Relaxed structures from a DFT study of AlH(CH3)2 adsorbed on Al-terminated θ-CuAl2(001) precovered with 6.8 CH3 per nm²

They can include metastable forms and reference structures, such as a clean host or a free molecule. Learned potentials proposed many of the starting structures, and made any amorphous part.

A slab (Al65C12Cu24H37), relaxed in rev-vdW-DF2 with the first 48 atoms held:
138
Lattice="12.0884 0 0 0 12.0884 0 0 0 27.5" pbc="T T F"
Al 3.979 0.957 6
Al 10.023 0.957 6
Al 0.957 2.065 6
Al 7.001 2.065 6
Al 5.088 3.979 6
Al 11.132 3.979 6
Al 2.065 5.088 6
Al 8.11 5.088 6
Al 3.979 7.001 6
Al 10.023 7.001 6
Al 0.957 8.11 6
Al 7.001 8.11 6
Al 5.088 10.023 6
Al 11.132 10.023 6
Al 2.065 11.132 6
Al 8.11 11.132 6
Cu 0 0 7.218
Cu 6.044 0 7.218
Cu 3.022 3.022 7.218
Cu 9.066 3.022 7.218
Cu 0 6.044 7.218
Cu 6.044 6.044 7.218
Cu 3.022 9.066 7.218
Cu 9.066 9.066 7.218
Al 2.065 0.957 8.435
Al 8.11 0.957 8.435
Al 5.088 2.065 8.435
Al 11.132 2.065 8.435
Al 0.957 3.979 8.435
Al 7.001 3.979 8.435
Al 3.979 5.088 8.435
Al 10.023 5.088 8.435
Al 2.065 7.001 8.435
Al 8.11 7.001 8.435
Al 5.088 8.11 8.435
Al 11.132 8.11 8.435
Al 0.957 10.023 8.435
Al 7.001 10.023 8.435
Al 3.979 11.132 8.435
Al 10.023 11.132 8.435
Cu 0 0 9.653
Cu 6.044 0 9.653
Cu 3.022 3.022 9.653
Cu 9.066 3.022 9.653
Cu 0 6.044 9.653
Cu 6.044 6.044 9.653
Cu 3.022 9.066 9.653
Cu 9.066 9.066 9.653
Al 11.207 3.926 10.719
Al 4.016 1.032 10.836
Al 6.96 2.103 10.817
Al 2.061 5.05 10.834
Al 8.087 5.116 10.824
Al 3.987 7.003 10.781
Al 10.021 7.037 10.79
Al 0.896 8.192 10.822
Al 8.105 11.101 10.802
Al 2.074 11.154 10.771
Al 10.005 0.906 10.868
Al 1.03 2.012 10.867
Al 5.032 4.005 10.888
Al 5.149 9.976 10.85
Al 7.025 8.095 10.991
Al 11.089 10.069 10.98
Cu 6.063 0.04 12.098
Cu 9.062 2.993 12.133
Cu 0.021 6.052 12.071
Cu 3.022 9.088 12.089
Cu 0.023 0.002 12.165
Cu 3.003 3.038 12.218
Cu 6.019 6.068 12.17
Cu 9.074 9.044 12.191
Al 9.934 5.199 12.866
Al 2.187 6.832 12.891
Al 3.847 11.364 12.897
Al 11.365 2.329 12.952
Al 6.826 3.883 13.048
Al 8.131 0.952 13.235
Al 10.803 7.722 13.429
Al 7.338 10.382 13.358
Al 4.929 1.88 13.514
Al 7.966 7.008 13.514
Al 4.654 7.722 13.476
Al 1.383 10.439 13.484
Al 10.121 11.109 13.451
Al 1.855 1.206 13.6
Al 1.101 4.257 13.587
Al 4.149 4.877 13.576
Al 8.903 3.153 14.69
H 7.442 4.073 14.668
H 7.324 0.626 15.294
C 6.81 10.213 15.265
C 11.11 7.67 15.39
C 4.425 8.109 15.419
C 1.635 10.069 15.431
C 10.446 10.989 15.419
C 8.092 1.397 15.462
C 4.795 1.481 15.482
C 1.234 4.808 15.51
C 4.548 4.753 15.542
C 7.833 6.921 15.51
H 5.889 10.779 15.465
C 1.403 1.357 15.553
H 1.311 5.9 15.622
H 1.701 8.992 15.633
H 4.342 9.186 15.604
H 6.643 9.183 15.58
H 5.019 0.429 15.708
H 0.318 1.243 15.698
H 5.629 4.757 15.745
H 11.093 6.612 15.686
H 3.467 7.65 15.711
H 12.073 8.086 15.705
H 11.108 10.168 15.701
H 2.609 10.504 15.7
H 8.553 6.161 15.846
H 6.838 6.606 15.848
H 10.905 11.924 15.778
H 3.791 1.691 15.869
H 10.31 8.191 15.933
H 7.606 10.624 15.903
H 8.935 0.905 15.964
H 5.497 2.108 16.048
H 1.692 2.322 15.986
H 4.127 3.844 15.986
H 2.094 4.364 16.023
H 0.328 4.48 16.036
H 8.094 7.861 16.014
H 9.501 10.842 15.96
H 1.902 0.563 16.126
H 4.103 5.614 16.057
H 5.206 7.701 16.07
H 0.878 10.512 16.086
H 7.592 2.055 16.198
H 10.365 4.738 16.194
C 9.915 3.741 16.277
H 10.711 3.024 16.53
H 9.201 3.767 17.118

A slab (Al65C12Cu24H37), relaxed in rev-vdW-DF2 with the first 48 atoms held:
138
Lattice="12.0884 0 0 0 12.0884 0 0 0 27.5" pbc="T T F"
Al 3.979 0.957 6
Al 10.023 0.957 6
Al 0.957 2.065 6
Al 7.001 2.065 6
Al 5.088 3.979 6
Al 11.132 3.979 6
Al 2.065 5.088 6
Al 8.11 5.088 6
Al 3.979 7.001 6
Al 10.023 7.001 6
Al 0.957 8.11 6
Al 7.001 8.11 6
Al 5.088 10.023 6
Al 11.132 10.023 6
Al 2.065 11.132 6
Al 8.11 11.132 6
Cu 0 0 7.218
Cu 6.044 0 7.218
Cu 3.022 3.022 7.218
Cu 9.066 3.022 7.218
Cu 0 6.044 7.218
Cu 6.044 6.044 7.218
Cu 3.022 9.066 7.218
Cu 9.066 9.066 7.218
Al 2.065 0.957 8.435
Al 8.11 0.957 8.435
Al 5.088 2.065 8.435
Al 11.132 2.065 8.435
Al 0.957 3.979 8.435
Al 7.001 3.979 8.435
Al 3.979 5.088 8.435
Al 10.023 5.088 8.435
Al 2.065 7.001 8.435
Al 8.11 7.001 8.435
Al 5.088 8.11 8.435
Al 11.132 8.11 8.435
Al 0.957 10.023 8.435
Al 7.001 10.023 8.435
Al 3.979 11.132 8.435
Al 10.023 11.132 8.435
Cu 0 0 9.653
Cu 6.044 0 9.653
Cu 3.022 3.022 9.653
Cu 9.066 3.022 9.653
Cu 0 6.044 9.653
Cu 6.044 6.044 9.653
Cu 3.022 9.066 9.653
Cu 9.066 9.066 9.653
Al 9.965 0.95 10.736
Al 4.01 0.95 10.839
Al 0.923 2.116 10.795
Al 2.066 5.118 10.776
Al 8.133 5.099 10.754
Al 3.969 7.036 10.777
Al 10.07 7.027 10.819
Al 6.922 8.19 10.818
Al 11.203 9.964 10.849
Al 2.113 11.142 10.801
Al 8.059 11.109 10.833
Al 5.157 3.909 10.861
Al 11.102 4.036 10.92
Al 7.022 2.036 11.031
Al 0.981 8.09 11.026
Al 5.041 10.076 10.996
Cu 0.035 0.017 12.017
Cu 6.042 6.052 12.031
Cu 3.014 3.026 12.091
Cu 9.064 9.094 12.098
Cu 9.053 3.079 12.15
Cu 3.019 9.081 12.184
Cu 6.08 12.074 12.245
Cu 0.018 6.05 12.256
Al 3.825 5.247 12.888
Al 8.227 6.865 12.869
Al 9.97 11.367 12.89
Al 11.192 2.121 12.979
Al 2.083 0.923 13.092
Al 1.156 4.107 13.334
Al 4.852 7.819 13.325
Al 1.106 10.262 13.283
Al 4.784 1.79 13.381
Al 7.226 4.3 13.355
Al 10.142 4.939 13.543
Al 10.737 7.791 13.476
Al 4.027 11.049 13.501
Al 8.127 1.19 13.56
Al 1.967 7.154 13.562
Al 7.524 10.477 13.556
H 1.724 1.216 14.77
H 2.146 4.821 15.144
Al 0.484 2.29 15.237
C 5.458 7.808 15.219
C 0.552 10.441 15.194
H 11.634 10.887 15.231
C 6.748 4.528 15.282
H 5.718 4.91 15.343
H 6.486 7.423 15.274
C 4.661 2.076 15.35
C 10.45 8.055 15.436
C 8.289 1.422 15.541
C 10.308 4.726 15.53
C 7.676 10.21 15.526
C 4.005 10.877 15.5
H 4.587 3.141 15.601
C 1.6 3.982 15.616
C 1.965 7.338 15.563
H 3.745 1.576 15.698
H 7.401 5.311 15.696
H 9.519 7.534 15.707
H 5.412 8.765 15.743
H 10.314 9.118 15.667
H 1.243 11.156 15.666
H 9.166 0.83 15.846
H 8.473 2.463 15.834
H 4.814 7.093 15.755
H 7.716 9.15 15.8
H 0.548 9.528 15.795
H 3.656 9.89 15.831
H 8.623 10.674 15.839
H 5.507 1.646 15.9
H 6.832 3.639 15.914
H 10.342 3.68 15.869
H 11.184 5.258 15.925
H 2.238 8.354 15.875
H 3.302 11.624 15.9
H 9.424 5.179 16.004
H 2.724 6.661 15.985
H 1.004 7.082 16.03
H 4.981 11.076 15.962
H 7.43 1.043 16.113
H 2.414 3.423 16.11
H 11.251 7.661 16.074
H 6.87 10.688 16.096
H 0.969 4.46 16.381
H 11.33 0.673 16.843
C 11.887 1.614 16.954
H 11.238 2.339 17.465
H 0.664 1.411 17.608

A slab (Al65C12Cu24H37), relaxed in rev-vdW-DF2 with the first 48 atoms held:
138
Lattice="12.0884 0 0 0 12.0884 0 0 0 27.5" pbc="T T F"
Al 3.979 0.957 6
Al 10.023 0.957 6
Al 0.957 2.065 6
Al 7.001 2.065 6
Al 5.088 3.979 6
Al 11.132 3.979 6
Al 2.065 5.088 6
Al 8.11 5.088 6
Al 3.979 7.001 6
Al 10.023 7.001 6
Al 0.957 8.11 6
Al 7.001 8.11 6
Al 5.088 10.023 6
Al 11.132 10.023 6
Al 2.065 11.132 6
Al 8.11 11.132 6
Cu 0 0 7.218
Cu 6.044 0 7.218
Cu 3.022 3.022 7.218
Cu 9.066 3.022 7.218
Cu 0 6.044 7.218
Cu 6.044 6.044 7.218
Cu 3.022 9.066 7.218
Cu 9.066 9.066 7.218
Al 2.065 0.957 8.435
Al 8.11 0.957 8.435
Al 5.088 2.065 8.435
Al 11.132 2.065 8.435
Al 0.957 3.979 8.435
Al 7.001 3.979 8.435
Al 3.979 5.088 8.435
Al 10.023 5.088 8.435
Al 2.065 7.001 8.435
Al 8.11 7.001 8.435
Al 5.088 8.11 8.435
Al 11.132 8.11 8.435
Al 0.957 10.023 8.435
Al 7.001 10.023 8.435
Al 3.979 11.132 8.435
Al 10.023 11.132 8.435
Cu 0 0 9.653
Cu 6.044 0 9.653
Cu 3.022 3.022 9.653
Cu 9.066 3.022 9.653
Cu 0 6.044 9.653
Cu 6.044 6.044 9.653
Cu 3.022 9.066 9.653
Cu 9.066 9.066 9.653
Al 9.967 0.951 10.738
Al 4.01 0.95 10.838
Al 0.924 2.117 10.794
Al 2.068 5.119 10.775
Al 8.134 5.099 10.754
Al 3.97 7.036 10.777
Al 10.071 7.028 10.819
Al 6.923 8.19 10.819
Al 11.204 9.964 10.849
Al 2.114 11.142 10.801
Al 8.061 11.111 10.832
Al 5.158 3.909 10.861
Al 11.104 4.037 10.92
Al 7.024 2.036 11.032
Al 0.982 8.091 11.027
Al 5.043 10.077 10.995
Cu 0.038 0.018 12.018
Cu 6.045 6.051 12.031
Cu 3.015 3.028 12.089
Cu 9.066 9.096 12.097
Cu 9.056 3.082 12.152
Cu 3.021 9.084 12.185
Cu 6.083 12.073 12.244
Cu 0.022 6.051 12.255
Al 3.828 5.25 12.887
Al 8.232 6.867 12.868
Al 9.974 11.368 12.89
Al 11.197 2.124 12.979
Al 2.088 0.926 13.091
Al 1.163 4.111 13.337
Al 4.859 7.825 13.319
Al 1.115 10.27 13.289
Al 4.793 1.798 13.374
Al 7.235 4.308 13.363
Al 10.148 4.942 13.544
Al 10.744 7.796 13.471
Al 4.032 11.053 13.501
Al 8.13 1.191 13.559
Al 1.971 7.156 13.562
Al 7.529 10.479 13.558
H 1.733 1.22 14.77
H 2.16 4.819 15.146
Al 0.49 2.291 15.236
C 5.466 7.817 15.212
C 0.564 10.446 15.2
H 11.644 10.891 15.239
C 4.673 2.092 15.341
C 6.76 4.541 15.291
H 6.494 7.431 15.269
H 5.73 4.922 15.352
C 10.46 8.06 15.432
C 8.295 1.424 15.54
C 10.316 4.73 15.531
C 7.685 10.211 15.528
C 4.016 10.89 15.501
H 4.588 3.157 15.585
C 1.606 3.985 15.615
C 1.976 7.342 15.562
H 3.764 1.584 15.693
H 7.413 5.326 15.702
H 9.531 7.537 15.705
H 5.423 8.777 15.734
H 10.322 9.123 15.662
H 1.254 11.161 15.673
H 9.178 0.839 15.843
H 8.471 2.466 15.835
H 4.821 7.106 15.751
H 7.735 9.15 15.799
H 0.561 9.532 15.8
H 3.674 9.902 15.839
H 8.628 10.683 15.841
H 5.525 1.675 15.892
H 6.846 3.655 15.926
H 10.353 3.685 15.871
H 11.192 5.264 15.925
H 2.257 8.357 15.872
H 3.309 11.635 15.899
H 9.432 5.181 16.006
H 2.732 6.661 15.983
H 1.016 7.094 16.034
H 4.992 11.098 15.958
H 7.441 1.036 16.113
H 2.414 3.421 16.114
H 11.263 7.668 16.068
H 6.875 10.68 16.101
H 0.974 4.467 16.376
H 11.321 0.687 16.846
C 11.896 1.617 16.955
H 11.265 2.352 17.476
H 0.676 1.395 17.6

A slab (Al65C12Cu24H37), relaxed in rev-vdW-DF2 with the first 48 atoms held:
138
Lattice="12.0884 0 0 0 12.0884 0 0 0 27.5" pbc="T T F"
Al 3.979 0.957 6
Al 10.023 0.957 6
Al 0.957 2.065 6
Al 7.001 2.065 6
Al 5.088 3.979 6
Al 11.132 3.979 6
Al 2.065 5.088 6
Al 8.11 5.088 6
Al 3.979 7.001 6
Al 10.023 7.001 6
Al 0.957 8.11 6
Al 7.001 8.11 6
Al 5.088 10.023 6
Al 11.132 10.023 6
Al 2.065 11.132 6
Al 8.11 11.132 6
Cu 0 0 7.218
Cu 6.044 0 7.218
Cu 3.022 3.022 7.218
Cu 9.066 3.022 7.218
Cu 0 6.044 7.218
Cu 6.044 6.044 7.218
Cu 3.022 9.066 7.218
Cu 9.066 9.066 7.218
Al 2.065 0.957 8.435
Al 8.11 0.957 8.435
Al 5.088 2.065 8.435
Al 11.132 2.065 8.435
Al 0.957 3.979 8.435
Al 7.001 3.979 8.435
Al 3.979 5.088 8.435
Al 10.023 5.088 8.435
Al 2.065 7.001 8.435
Al 8.11 7.001 8.435
Al 5.088 8.11 8.435
Al 11.132 8.11 8.435
Al 0.957 10.023 8.435
Al 7.001 10.023 8.435
Al 3.979 11.132 8.435
Al 10.023 11.132 8.435
Cu 0 0 9.653
Cu 6.044 0 9.653
Cu 3.022 3.022 9.653
Cu 9.066 3.022 9.653
Cu 0 6.044 9.653
Cu 6.044 6.044 9.653
Cu 3.022 9.066 9.653
Cu 9.066 9.066 9.653
Al 6.988 8.162 10.713
Al 3.963 0.941 10.846
Al 10.009 0.964 10.774
Al 0.89 2.137 10.834
Al 5.119 3.946 10.769
Al 8.164 5.078 10.803
Al 10.069 7.001 10.848
Al 11.204 9.972 10.831
Al 5.073 10.059 10.836
Al 2.08 11.146 10.845
Al 8.068 11.117 10.819
Al 7.051 2.008 10.894
Al 2.025 5.08 10.854
Al 3.941 6.956 10.859
Al 11.098 4.014 11.012
Al 1.015 8.06 10.96
Cu 6.061 6.019 12.031
Cu 12.068 0.035 12.073
Cu 2.994 3.026 12.058
Cu 9.089 9.044 12.102
Cu 3.088 9.068 12.137
Cu 9.067 2.987 12.204
Cu 6.045 12.049 12.216
Cu 0 6.043 12.253
Al 8.154 6.852 12.939
Al 5.42 8.187 12.93
Al 9.793 11.271 12.882
Al 5.183 2.212 12.974
Al 2.037 0.966 13.09
Al 0.968 10.017 13.096
Al 4.166 4.927 13.244
Al 7.038 4.103 13.29
Al 2.143 7.086 13.407
Al 10.74 1.61 13.526
Al 1.386 4.315 13.459
Al 7.861 1.136 13.602
Al 10.053 4.887 13.565
Al 10.645 7.672 13.571
Al 7.306 10.107 13.601
Al 4.507 10.584 13.608
C 2.682 1.048 14.97
H 3.783 1.036 15.016
H 7.109 4.492 14.951
C 0.528 10.155 15.025
H 11.605 10.563 15.163
H 2.369 2.039 15.322
C 1.248 4.177 15.439
C 2.31 7.326 15.389
H 1.229 10.904 15.417
C 11.146 1.397 15.474
C 9.896 4.605 15.542
H 6.012 7.531 15.535
C 7.769 10.129 15.549
H 0.12 1.167 15.624
C 7.563 1.383 15.566
Al 5.537 4.933 15.627
C 10.49 7.849 15.553
H 2.813 8.274 15.62
H 0.637 9.246 15.621
C 4.345 10.535 15.598
H 2.314 0.304 15.686
H 8.782 10.511 15.745
H 10.572 0.524 15.821
H 0.641 3.336 15.794
H 9.448 3.626 15.754
H 0.808 5.106 15.825
H 2.912 6.506 15.805
H 6.575 0.995 15.858
H 7.611 2.437 15.877
H 2.259 4.081 15.864
H 9.205 5.371 15.922
H 1.336 7.313 15.899
H 9.517 7.433 15.85
H 10.519 8.89 15.89
H 7.725 9.093 15.921
H 3.299 10.468 15.925
H 4.871 9.639 15.961
H 8.323 0.828 16.135
H 10.875 2.249 16.107
H 10.835 4.69 16.102
H 11.27 7.284 16.084
H 7.061 10.728 16.137
H 4.799 11.413 16.079
C 5.89 6.756 16.31
H 4.725 2.578 16.498
C 4.976 3.557 16.926
H 6.819 6.747 16.908
H 5.073 7.08 16.974
H 4.095 3.914 17.486
H 5.788 3.406 17.657

A slab (Al65C12Cu24H37), relaxed in rev-vdW-DF2 with the first 48 atoms held:
138
Lattice="12.0884 0 0 0 12.0884 0 0 0 27.5" pbc="T T F"
Al 3.979 0.957 6
Al 10.023 0.957 6
Al 0.957 2.065 6
Al 7.001 2.065 6
Al 5.088 3.979 6
Al 11.132 3.979 6
Al 2.065 5.088 6
Al 8.11 5.088 6
Al 3.979 7.001 6
Al 10.023 7.001 6
Al 0.957 8.11 6
Al 7.001 8.11 6
Al 5.088 10.023 6
Al 11.132 10.023 6
Al 2.065 11.132 6
Al 8.11 11.132 6
Cu 0 0 7.218
Cu 6.044 0 7.218
Cu 3.022 3.022 7.218
Cu 9.066 3.022 7.218
Cu 0 6.044 7.218
Cu 6.044 6.044 7.218
Cu 3.022 9.066 7.218
Cu 9.066 9.066 7.218
Al 2.065 0.957 8.435
Al 8.11 0.957 8.435
Al 5.088 2.065 8.435
Al 11.132 2.065 8.435
Al 0.957 3.979 8.435
Al 7.001 3.979 8.435
Al 3.979 5.088 8.435
Al 10.023 5.088 8.435
Al 2.065 7.001 8.435
Al 8.11 7.001 8.435
Al 5.088 8.11 8.435
Al 11.132 8.11 8.435
Al 0.957 10.023 8.435
Al 7.001 10.023 8.435
Al 3.979 11.132 8.435
Al 10.023 11.132 8.435
Cu 0 0 9.653
Cu 6.044 0 9.653
Cu 3.022 3.022 9.653
Cu 9.066 3.022 9.653
Cu 0 6.044 9.653
Cu 6.044 6.044 9.653
Cu 3.022 9.066 9.653
Cu 9.066 9.066 9.653
Al 11.182 3.963 10.728
Al 3.957 0.932 10.838
Al 9.98 0.903 10.845
Al 0.992 2.046 10.818
Al 6.963 2.105 10.776
Al 2.047 5.051 10.812
Al 8.104 5.153 10.799
Al 3.974 6.994 10.762
Al 10.028 7.059 10.827
Al 0.904 8.192 10.831
Al 5.146 9.974 10.821
Al 8.1 11.083 10.811
Al 5.019 4.037 10.873
Al 2.079 11.144 10.85
Al 7.033 8.111 10.973
Al 11.076 10.095 10.986
Cu 0.01 0.061 12.135
Cu 12.078 6.077 12.101
Cu 3.068 9.052 12.074
Cu 6.055 12.06 12.074
Cu 2.958 3.036 12.192
Cu 9.015 2.996 12.154
Cu 5.972 6.135 12.169
Cu 9.075 9.064 12.226
Al 5.174 2.166 12.928
Al 11.265 2.377 12.918
Al 9.885 5.207 12.874
Al 2.205 6.773 12.868
Al 6.932 4.092 13.087
Al 0.963 10.037 13.104
Al 4.014 11.084 13.111
Al 7.985 0.995 13.24
Al 7.397 10.417 13.438
Al 7.9 7.045 13.535
Al 10.713 7.676 13.546
Al 10.099 11.266 13.456
Al 1.572 1.454 13.583
Al 1.056 4.277 13.583
Al 4.133 4.845 13.594
Al 4.594 7.72 13.559
Al 8.812 3.083 14.742
H 7.497 4.192 14.707
C 1.181 9.497 15.004
C 4.135 11.686 15.011
H 4.264 0.691 15.081
H 1.548 8.461 15.06
H 6.82 0.854 15.16
H 1.984 10.135 15.398
C 7.229 10.107 15.401
H 5.067 11.23 15.375
C 10.515 11.542 15.4
C 7.65 1.508 15.473
C 4.459 4.463 15.541
C 1.159 4.803 15.515
C 7.619 6.786 15.507
C 10.835 7.633 15.536
C 4.387 8.051 15.525
H 10.418 0.537 15.587
C 1.536 1.294 15.573
H 1.719 5.735 15.682
H 6.617 6.384 15.698
H 4.2 9.114 15.727
H 6.426 9.415 15.676
H 0.312 9.592 15.657
H 8.18 9.665 15.734
H 11.535 11.273 15.689
H 3.334 11.404 15.702
H 4.022 3.485 15.801
H 5.53 4.43 15.789
H 8.338 6.022 15.835
H 3.491 7.498 15.849
H 1.439 0.25 15.9
H 0.652 1.838 15.938
H 0.132 4.968 15.869
H 10.184 6.832 15.906
H 11.855 7.425 15.88
H 10.494 8.576 15.99
H 7.082 11.04 15.959
H 8.304 0.92 16.131
H 2.426 1.727 16.051
H 7.125 2.269 16.085
H 1.613 4.022 16.141
H 5.225 7.717 16.146
H 7.768 7.673 16.132
H 9.81 11.027 16.069
H 3.988 5.222 16.183
C 9.913 3.546 16.305
H 10.256 4.589 16.294
H 10.798 2.903 16.418
H 9.279 3.41 17.198

A slab (Al65C12Cu24H37), relaxed in rev-vdW-DF2 with the first 48 atoms held:
138
Lattice="12.0884 0 0 0 12.0884 0 0 0 27.5" pbc="T T F"
Al 3.979 0.957 6
Al 10.023 0.957 6
Al 0.957 2.065 6
Al 7.001 2.065 6
Al 5.088 3.979 6
Al 11.132 3.979 6
Al 2.065 5.088 6
Al 8.11 5.088 6
Al 3.979 7.001 6
Al 10.023 7.001 6
Al 0.957 8.11 6
Al 7.001 8.11 6
Al 5.088 10.023 6
Al 11.132 10.023 6
Al 2.065 11.132 6
Al 8.11 11.132 6
Cu 0 0 7.218
Cu 6.044 0 7.218
Cu 3.022 3.022 7.218
Cu 9.066 3.022 7.218
Cu 0 6.044 7.218
Cu 6.044 6.044 7.218
Cu 3.022 9.066 7.218
Cu 9.066 9.066 7.218
Al 2.065 0.957 8.435
Al 8.11 0.957 8.435
Al 5.088 2.065 8.435
Al 11.132 2.065 8.435
Al 0.957 3.979 8.435
Al 7.001 3.979 8.435
Al 3.979 5.088 8.435
Al 10.023 5.088 8.435
Al 2.065 7.001 8.435
Al 8.11 7.001 8.435
Al 5.088 8.11 8.435
Al 11.132 8.11 8.435
Al 0.957 10.023 8.435
Al 7.001 10.023 8.435
Al 3.979 11.132 8.435
Al 10.023 11.132 8.435
Cu 0 0 9.653
Cu 6.044 0 9.653
Cu 3.022 3.022 9.653
Cu 9.066 3.022 9.653
Cu 0 6.044 9.653
Cu 6.044 6.044 9.653
Cu 3.022 9.066 9.653
Cu 9.066 9.066 9.653
Al 0.925 2.098 10.754
Al 5.12 3.95 10.755
Al 10.04 6.989 10.824
Al 1.001 8.072 10.831
Al 6.978 8.147 10.763
Al 11.154 9.984 10.762
Al 5.042 10.059 10.827
Al 8.09 11.139 10.828
Al 3.955 0.931 10.862
Al 10.016 0.986 10.851
Al 7.068 2.017 10.883
Al 11.065 4.028 10.887
Al 2.088 5.117 10.855
Al 8.113 5.052 10.854
Al 3.965 6.98 10.853
Al 2.079 11.152 10.859
Cu 12.083 0.048 12.118
Cu 3.027 3.031 12.075
Cu 6.052 5.994 12.12
Cu 3.018 9.065 12.13
Cu 9.065 9.061 12.094
Cu 9.066 3.022 12.25
Cu 12.074 6.088 12.193
Cu 6.055 12.044 12.19
Al 5.284 2.217 12.94
Al 0.776 3.833 12.941
Al 8.301 6.835 12.948
Al 9.836 11.285 12.946
Al 5.316 8.172 12.962
Al 0.717 9.959 12.973
Al 1.734 1.307 13.374
Al 4.334 4.728 13.402
Al 1.584 7.493 13.538
Al 4.452 10.641 13.529
Al 7.911 1.115 13.599
Al 10.941 1.847 13.571
Al 7.214 4.214 13.612
Al 10.232 4.917 13.614
Al 10.851 8.02 13.578
Al 7.275 10.105 13.57
C 2.297 1.276 15.275
C 3.801 4.782 15.311
H 3.393 1.24 15.37
H 2.711 4.847 15.434
C 7.484 1.299 15.549
C 10.947 1.338 15.534
C 1.986 7.463 15.481
C 10.547 8.138 15.549
C 7.536 9.961 15.545
C 4.059 10.66 15.474
H 11.185 0.262 15.554
C 7.203 4.705 15.56
C 10.677 4.724 15.561
H 6.398 1.248 15.73
H 1.964 2.232 15.712
H 4.125 3.822 15.742
H 11.765 4.756 15.735
H 6.929 5.767 15.671
H 3.068 7.441 15.673
H 2.98 10.664 15.673
H 7.413 8.9 15.824
H 10.593 9.202 15.831
H 1.872 0.46 15.87
H 4.269 5.592 15.887
H 9.57 7.747 15.867
H 1.59 8.4 15.903
H 4.47 9.724 15.886
H 8.533 10.282 15.88
H 9.981 1.522 16.018
H 11.738 1.925 16.026
H 7.85 2.24 15.981
H 10.295 3.792 15.997
H 1.519 6.623 16.014
H 4.519 11.501 16.011
H 7.95 0.47 16.101
H 6.45 4.107 16.093
H 8.169 4.553 16.057
H 10.228 5.56 16.114
H 11.334 7.614 16.11
H 6.782 10.541 16.096
H 0.454 10.623 16.359
C 0.483 10.811 17.448
H 1.545 10.888 17.731
H 0.078 9.902 17.924
Al 11.536 0.323 17.995
H 9.139 11.399 18.013
H 0.252 1.646 18.412
H 9.08 1.013 18.535
C 9.675 0.088 18.582
H 9.668 11.85 19.637

A slab (Al64C10Cu24H30), relaxed in rev-vdW-DF2 with the first 48 atoms held:
128
Lattice="12.0884 0 0 0 12.0884 0 0 0 27.5" pbc="T T F"
Al 3.979 0.957 6
Al 10.023 0.957 6
Al 0.957 2.065 6
Al 7.001 2.065 6
Al 5.088 3.979 6
Al 11.132 3.979 6
Al 2.065 5.088 6
Al 8.11 5.088 6
Al 3.979 7.001 6
Al 10.023 7.001 6
Al 0.957 8.11 6
Al 7.001 8.11 6
Al 5.088 10.023 6
Al 11.132 10.023 6
Al 2.065 11.132 6
Al 8.11 11.132 6
Cu 0 0 7.218
Cu 6.044 0 7.218
Cu 3.022 3.022 7.218
Cu 9.066 3.022 7.218
Cu 0 6.044 7.218
Cu 6.044 6.044 7.218
Cu 3.022 9.066 7.218
Cu 9.066 9.066 7.218
Al 2.065 0.957 8.435
Al 8.11 0.957 8.435
Al 5.088 2.065 8.435
Al 11.132 2.065 8.435
Al 0.957 3.979 8.435
Al 7.001 3.979 8.435
Al 3.979 5.088 8.435
Al 10.023 5.088 8.435
Al 2.065 7.001 8.435
Al 8.11 7.001 8.435
Al 5.088 8.11 8.435
Al 11.132 8.11 8.435
Al 0.957 10.023 8.435
Al 7.001 10.023 8.435
Al 3.979 11.132 8.435
Al 10.023 11.132 8.435
Cu 0 0 9.653
Cu 6.044 0 9.653
Cu 3.022 3.022 9.653
Cu 9.066 3.022 9.653
Cu 0 6.044 9.653
Cu 6.044 6.044 9.653
Cu 3.022 9.066 9.653
Cu 9.066 9.066 9.653
Al 9.951 0.932 10.739
Al 0.896 2.131 10.742
Al 4.02 0.94 10.814
Al 5.166 3.918 10.845
Al 2.082 5.14 10.763
Al 8.112 5.08 10.771
Al 4 7.048 10.812
Al 10.043 7.015 10.794
Al 6.934 8.175 10.836
Al 2.099 11.106 10.795
Al 8.04 11.092 10.841
Al 11.074 4.036 10.909
Al 11.191 9.947 10.853
Al 7.018 2.026 11.029
Al 0.982 8.084 11.026
Al 5.051 10.053 11.021
Cu 0.009 12.073 12.034
Cu 3.057 3.004 12.06
Cu 6.044 6.042 12.061
Cu 9.065 9.07 12.097
Cu 9.053 3.04 12.166
Cu 12.072 6.046 12.182
Cu 3.013 9.051 12.228
Cu 6.044 12.082 12.272
Al 2.148 0.844 12.897
Al 3.802 5.174 12.919
Al 8.252 6.841 12.91
Al 9.944 11.341 12.907
Al 11.196 2.044 13.043
Al 0.977 3.904 13.06
Al 7.27 4.296 13.39
Al 4.752 7.697 13.434
Al 10.778 7.778 13.448
Al 1.158 10.297 13.361
Al 4.705 1.746 13.472
Al 7.476 10.423 13.523
Al 8.082 1.153 13.571
Al 10.208 4.871 13.577
Al 1.901 7.04 13.56
Al 4.052 10.993 13.562
C 6.81 4.421 15.326
C 5.313 7.699 15.34
C 0.657 10.567 15.276
C 4.444 2.141 15.411
H 5.861 4.965 15.43
H 6.303 7.229 15.433
C 10.627 8.087 15.411
H 11.653 10.555 15.402
C 10.524 4.524 15.528
C 7.61 10.078 15.48
H 1.008 11.576 15.543
C 8.195 1.345 15.56
H 4.439 3.222 15.6
C 1.784 6.966 15.557
H 10.013 8.98 15.58
C 3.995 10.849 15.559
H 3.449 1.753 15.681
H 7.662 9.006 15.706
H 10.468 3.452 15.767
H 11.519 4.881 15.836
H 7.592 5.02 15.82
H 5.349 8.684 15.812
H 8.548 10.542 15.82
H 8.983 0.655 15.903
H 8.486 2.358 15.865
H 6.728 3.468 15.854
H 2.528 6.226 15.894
H 0.8 6.626 15.904
H 4.595 7.08 15.9
H 10.102 7.23 15.859
H 11.579 8.215 15.933
H 3.622 9.87 15.892
H 3.293 11.612 15.926
H 1.099 9.852 15.982
H 4.961 11.038 16.045
H 7.269 1.074 16.089
H 5.183 1.67 16.074
H 9.777 5.043 16.15
H 2.016 7.918 16.057
H 6.795 10.521 16.065
